Relaxed crystal structures

Ca2Al2SiO6(OH)2 (I-42m), relaxed in r2SCAN:
{"group": "I-42m", "cell": {"a": 8.84, "c": 8.772}, "sites": [["Ca", "8i", 0.1419, 0.1419, 0.3548], ["Al", "8f", 0.2528, 0, 0], ["H", "8i", 0.1851, 0.1851, 0.6605], ["Si", "4d", 0, 0.5, 0.25], ["O", "8i", 0.1147, 0.1147, 0.6173], ["O", "8i", 0.1473, 0.1473, 0.079], ["O", "16j", 0.0786, 0.3701, 0.8557]]}

AlB2O4(OH) (P21/c), relaxed in r2SCAN:
{"group": "P2_1/a", "cell": {"a": 4.435, "b": 13.57, "c": 4.443, "beta": 101.43}, "sites": [["Al", "4e", 0.249, 0.4456, 0.9529], ["B", "4e", 0.1752, 0.0957, 0.5272], ["B", "4e", 0.1892, 0.2995, 0.4577], ["O", "4e", 0.3635, 0.0382, 0.7515], ["O", "4e", 0.3836, 0.3731, 0.6299], ["O", "4e", 0.3657, 0.2036, 0.5305], ["O", "4e", 0.1154, 0.0609, 0.2214], ["O", "4e", 0.1536, 0.3201, 0.127], ["H", "4e", -0.0285, 0.2888, 0.0095]]}

Al2B3O7(OH) (Fmm2), relaxed in r2SCAN:
{"group": "Fmm2", "cell": {"a": 10.353, "b": 10.462, "c": 7.325}, "sites": [["Al", "8c", 0, 0.1264, 0.14], ["Al", "8d", 0.147, 0, 0.8678], ["B", "16e", 0.1252, 0.1245, 0.5032], ["B", "8b", 0.25, 0.25, 0.2526], ["O", "8d", 0.1188, 0, 0.114], ["O", "8c", 0, 0.1143, 0.8807], ["O", "8c", 0, 0.1347, 0.403], ["O", "8d", 0.132, 0, 0.6013], ["O", "16e", 0.1324, 0.2674, 0.1372], ["O", "16e", 0.2675, 0.1355, 0.8703], ["H", "8c", 0, 0.1867, 0.8017]]}

LiAl3B6O12(OH)4 (R3m), relaxed in r2SCAN:
{"group": "R3m", "cell": {"a": 10.513, "c": 6.37}, "sites": [["Li", "3a", 0, 0, 0.2755], ["Al", "9b", 0.0936, 0.9064, 0.9102], ["B", "18c", 0.005, 0.2516, 0.501], ["O", "3a", 0, 0, 0.766], ["O", "9b", 0.9209, 0.0791, 0.0566], ["O", "9b", 0.0926, 0.9074, 0.4515], ["O", "9b", 0.1805, 0.8195, 0.0841], ["O", "18c", 0.2676, 0.999, 0.7329], ["H", "3a", 0, 0, 0.6144], ["H", "9b", 0.8859, 0.1141, 0.1691]]}

BeAl3B6O13(OH)3 (R3m), relaxed in r2SCAN:
{"group": "R3m", "cell": {"a": 10.422, "c": 6.43}, "sites": [["Be", "3a", 0, 0, 0.52], ["Al", "9b", 0.0911, 0.9089, 0.9091], ["B", "18c", 0.0015, 0.2522, 0.5028], ["O", "3a", 0, 0, 0.7601], ["O", "9b", 0.917, 0.083, 0.0486], ["O", "9b", 0.0885, 0.9115, 0.4569], ["O", "9b", 0.1796, 0.8204, 0.0853], ["O", "18c", 0.2698, 1.003, 0.7316], ["H", "9b", 0.9024, 0.0976, 0.1916]]}

CoAlB3O7(OH) (Fmm2), relaxed in r2SCAN:
{"group": "Fmm2", "cell": {"a": 10.391, "b": 10.442, "c": 7.305}, "sites": [["Co", "8c", 0, 0.1307, 0.138], ["Al", "8d", 0.1483, 0, 0.8658], ["B", "16e", 0.125, 0.1251, 0.5057], ["B", "8b", 0.25, 0.25, 0.2545], ["O", "8d", 0.1163, 0, 0.1187], ["O", "8c", 0, 0.113, 0.8849], ["O", "8c", 0, 0.1351, 0.408], ["O", "8d", 0.1337, 0, 0.6042], ["O", "16e", 0.1342, 0.2693, 0.1408], ["O", "16e", 0.2677, 0.1347, 0.8727], ["H", "8c", 0, 0.1959, 0.8263]]}

AlB4O7(OH) (Pmmn), relaxed in r2SCAN:
{"group": "Pmmn", "origin": 2, "cell": {"a": 5.075, "b": 4.988, "c": 7.62}, "sites": [["Al", "2a", 0.25, 0.25, 0.7711], ["B", "4f", 0.4875, 0.25, 0.3604], ["B", "4e", 0.25, 0.5042, 0.1282], ["O", "8g", 0.4854, 0.4899, 0.2505], ["O", "2a", 0.25, 0.25, 0.4747], ["O", "2a", 0.25, 0.25, 0.0203], ["O", "2b", 0.25, 0.75, 0.5458], ["O", "2b", 0.25, 0.75, 0.0394], ["H", "2b", 0.25, 0.75, 0.4188]]}

AlB4O7F (Pmmn), relaxed in r2SCAN:
{"group": "Pmmn", "origin": 2, "cell": {"a": 5.089, "b": 4.994, "c": 7.44}, "sites": [["Al", "2a", 0.25, 0.25, 0.7619], ["B", "4f", 0.4825, 0.25, 0.36], ["B", "4e", 0.25, 0.505, 0.1297], ["O", "8g", 0.4868, 0.4878, 0.2539], ["O", "2a", 0.25, 0.25, 0.4813], ["O", "2a", 0.25, 0.25, 0.0189], ["F", "2b", 0.25, 0.75, 0.538], ["O", "2b", 0.25, 0.75, 0.0398]]}

LiAl2SiB6O13(OH)3 (Cm), relaxed in r2SCAN:
{"group": "Cm", "cell": {"a": 7.341, "b": 10.449, "c": 6.31, "beta": 124.98}, "sites": [["Li", "2a", -0.0067, 0, 0.688], ["Si", "2a", 0.2645, 0, 0.2702], ["Al", "4b", 0.8667, 0.1344, 0.0069], ["B", "4b", 0.6278, 0.1304, 0.2508], ["B", "4b", 0.9921, 0.2483, 0.4914], ["B", "4b", 0.3741, 0.1191, 0.749], ["O", "2a", 0.0189, 0, 0.2418], ["O", "2a", 0.769, 0, 0.782], ["O", "4b", 0.1334, 0.1173, 0.0308], ["O", "2a", 0.2787, 0, 0.742], ["O", "4b", 0.8567, 0.1417, 0.457], ["O", "2a", 0.5282, 0, 0.2748], ["O", "4b", 0.7293, 0.2698, 0.7351], ["O", "4b", 0.3988, 0.1276, 0.5269], ["O", "4b", 0.5987, 0.1341, -0.0017], ["O", "4b", -0.0023, 0.2655, 0.2633], ["H", "2a", 0.6522, 0, 0.6011], ["H", "4b", 0.19, 0.1641, 0.9479]]}

CoAlB3O7(OH) (P21/m), relaxed in r2SCAN:
{"group": "P2_1/m", "cell": {"a": 5.107, "b": 5.213, "c": 7.426, "beta": 90.88}, "sites": [["Co", "2a", 0, 0, 0], ["Al", "2e", 0.2679, 0.75, 0.7294], ["B", "4f", 0.7607, 0.4917, 0.6464], ["B", "2e", 0.4937, 0.25, 0.8721], ["O", "4f", 0.5227, 0.4809, 0.7528], ["O", "2e", 0.763, 0.25, 0.5272], ["O", "4f", 0.9996, 0.5077, 0.7454], ["O", "2e", 0.7355, 0.25, 1.0065], ["O", "2e", 0.7317, 0.75, 0.5387], ["O", "2e", 0.2627, 0.25, 0.9752], ["H", "2e", 0.8213, 0.75, 0.4231]]}

CoAlB3O7(OH) (Cmce), relaxed in r2SCAN:
{"group": "Cmce", "cell": {"a": 10.274, "b": 7.368, "c": 10.42}, "sites": [["Co", "8d", 0.1414, 0, 0], ["Al", "8f", 0, 0.291, 0.1209], ["B", "16g", 0.1257, 0.6507, 0.1268], ["B", "8e", 0.25, 0.398, 0.25], ["O", "8f", 0, 0.0358, 0.1124], ["O", "8f", 0, 0.5437, 0.1386], ["O", "16g", 0.1249, 0.7437, 0.0075], ["O", "16g", 0.2334, 0.5163, 0.1358], ["O", "16g", 0.1315, 0.2824, 0.2619], ["H", "8f", 0, 0.9548, 0.1856]]}

CoAlB3O7(OH) (P-43m), relaxed in r2SCAN:
{"group": "P-43m", "cell": {"a": 7.352}, "sites": [["Co", "4e", 0.1315, 0.1315, 0.1315], ["Al", "4e", 0.6472, 0.6472, 0.6472], ["B", "12h", 0.2483, 0.5, 0], ["O", "4e", 0.8842, 0.8842, 0.8842], ["O", "4e", 0.3859, 0.3859, 0.3859], ["O", "12i", 0.1354, 0.1354, 0.4044], ["O", "12i", 0.6333, 0.6333, 0.9018], ["H", "4e", 0.3102, 0.3102, 0.3102]]}

CoAlB3O7(OH) (Pna21), relaxed in r2SCAN:
{"group": "Pna2_1", "cell": {"a": 7.632, "b": 9.097, "c": 10.688}, "sites": [["Al", "4a", 0.0692, 0.0723, 0.1148], ["Co", "4a", 0.0678, 0.0757, 0.3903], ["H", "4a", 0.3299, 0.3139, 0.2389], ["B", "4a", 0.269, 0.8447, 0.2541], ["B", "4a", 0.2452, 0.8046, 0.0295], ["B", "4a", 0.2369, 0.7985, 0.4824], ["O", "4a", 0.1873, 0.9773, 0.2479], ["O", "4a", 0.4313, 0.377, 0.2451], ["O", "4a", 0.1248, 0.9149, 0.0148], ["O", "4a", 0.1092, 0.9056, 0.497], ["O", "4a", 0.1834, 0.2732, 0.6449], ["O", "4a", 0.1906, 0.2764, 0.8643], ["O", "4a", 0.2129, 0.2172, 0.0803], ["O", "4a", 0.2084, 0.2244, 0.4278]]}
